Relaxed structures from a DFT study of P on Si's site next to S on O's site in SiO2 (P3221)

They can include metastable forms, forms that only their symmetry keeps from distorting, and reference structures, such as a clean host or a free molecule. Many lattices were held, and may come from another functional. Learned potentials proposed many of the starting structures, and made any amorphous part.

A supercell with the defect (95 O, 1 P, 1 S and 47 Si atoms, charge +1), relaxed in r2SCAN:
144
Lattice="-12.2981 4.2602 0 -2.4596 -12.7805 0 7.3788 4.2602 10.8321" pbc="T T T"
Si -11.005 -1.998 0.001
Si -3.611 -6.25 0.052
Si -1.198 -2.013 0.064
O -11.925 -5.985 0.533
O -4.659 -10.148 0.586
O -7.057 -6.048 0.621
O -9.543 -1.757 0.636
O -4.631 -1.737 0.641
O -7.084 2.524 0.633
O -2.154 -5.975 0.683
O -12.019 2.43 0.691
O -9.522 -6.747 1.143
O -9.529 1.745 1.131
O -4.627 1.81 1.133
S -2.036 -11.645 1.187
O -4.608 -6.744 1.222
O -12.004 -2.519 1.165
O -7.081 -2.507 1.155
O -2.189 -2.474 1.251
Si -3.846 -10.727 1.835
Si -10.954 -6.514 1.81
Si -6.091 -6.542 1.822
Si -1.15 -6.515 1.832
Si -8.537 -2.262 1.798
Si -3.681 -2.281 1.831
Si -10.97 1.943 1.821
Si -6.086 2.004 1.796
O -11.522 -7.881 2.423
O -6.61 -7.939 2.443
O -1.704 -7.909 2.437
O -4.215 -3.692 2.401
O -9.066 -3.647 2.436
O -6.59 0.606 2.423
O -2.027 0.712 2.426
O -11.454 0.548 2.46
O -10.97 -5.357 2.92
O -3.603 -9.627 2.963
O -6.075 -5.437 3.002
O -1.056 -5.432 3.024
O -8.458 -1.155 2.973
O 1.438 -1.199 2.991
O -6.032 3.103 2.981
O -3.674 -1.214 3.054
Si -7.549 -8.536 3.62
Si -2.628 -8.511 3.619
Si -5.12 -4.284 3.605
Si -0.116 -4.272 3.635
Si -10.01 -4.236 3.604
Si -7.515 -0.01 3.603
Si -9.946 4.234 3.623
Si -2.78 -0.021 3.66
O -8.478 -7.376 4.246
O -6.031 -3.121 4.249
O -1.041 -3.084 4.212
O -8.452 1.135 4.245
O -3.57 -7.386 4.272
O -10.923 -3.081 4.257
O 1.405 1.094 4.288
O -3.713 1.066 4.387
O -1.685 -9.177 4.743
O -1.665 -0.578 4.687
O -9.103 -4.89 4.766
O -4.161 -4.878 4.764
O 0.803 -4.85 4.832
O -6.582 -0.615 4.78
O -8.959 3.645 4.756
O -4.165 3.625 4.794
Si -1.1 -1.938 5.348
Si -8.549 -6.258 5.412
Si -3.634 -6.251 5.423
Si 1.319 -6.247 5.449
Si -6.057 -2.003 5.412
Si -8.495 2.245 5.417
Si 1.319 2.244 5.423
Si -3.643 2.26 5.476
O -7.088 -5.993 6.047
O -2.16 -6.026 6.034
O -4.588 -1.779 6.047
O 0.362 -1.678 5.978
O -2.134 2.481 6.004
O -9.52 -1.774 6.111
O -7.036 2.421 6.082
O 2.777 2.513 6.056
O -2.077 -2.421 6.54
O 0.307 -6.761 6.599
O -4.632 -6.737 6.603
O -7.041 -2.503 6.598
O 2.781 -2.484 6.581
O 0.318 1.765 6.597
O -7.068 6.014 6.592
O -4.564 1.829 6.73
Si -6.098 -6.478 7.226
Si -1.167 -6.524 7.207
Si -8.502 -2.299 7.246
Si -3.538 -2.25 7.18
Si 1.302 -2.23 7.176
Si -1.156 2.006 7.204
Si 3.767 1.996 7.228
Si -6.059 2.007 7.296
O -1.681 -7.913 7.843
O -3.968 -3.695 7.783
O 0.722 -3.612 7.778
O -1.691 0.626 7.845
O -9.01 -3.681 7.899
O 3.235 0.608 7.852
O -4.188 4.957 7.921
O -6.536 0.607 7.969
O -6 -5.297 8.35
O 3.897 -5.462 8.446
O -1.136 -5.388 8.359
O -3.521 -1.167 8.385
O 1.351 -1.144 8.372
O -1.124 3.137 8.361
O 3.834 3.109 8.4
O -6.069 3.153 8.429
Si -4.939 -4.247 8.931
Si 2.31 -8.534 9.049
Si -0.2 -4.222 8.958
Si -2.609 0.011 9.02
Si 2.297 -0.007 9.017
Si -0.173 4.27 9.004
Si -7.52 -0.022 9.068
Si -5.116 4.288 9.067
O -5.746 -2.885 9.461
O 1.384 -7.352 9.646
O -1.124 -3.074 9.617
O -1.088 5.455 9.617
O -3.57 1.135 9.669
O 1.376 1.146 9.664
O -6.078 5.396 9.729
O 3.873 -3.183 9.785
O 0.744 -4.833 10.119
O -4.16 -4.835 10.206
O 3.231 -0.655 10.169
O -1.668 -0.581 10.197
O -4.159 3.647 10.2
O 0.743 3.647 10.182
O 5.674 3.636 10.244
O -6.546 -0.684 10.278
P -5.921 -2.012 10.724
Si 1.258 -6.206 10.773
Si -1.137 -1.977 10.803
Si 1.291 2.27 10.822
Si -1.155 6.534 10.814
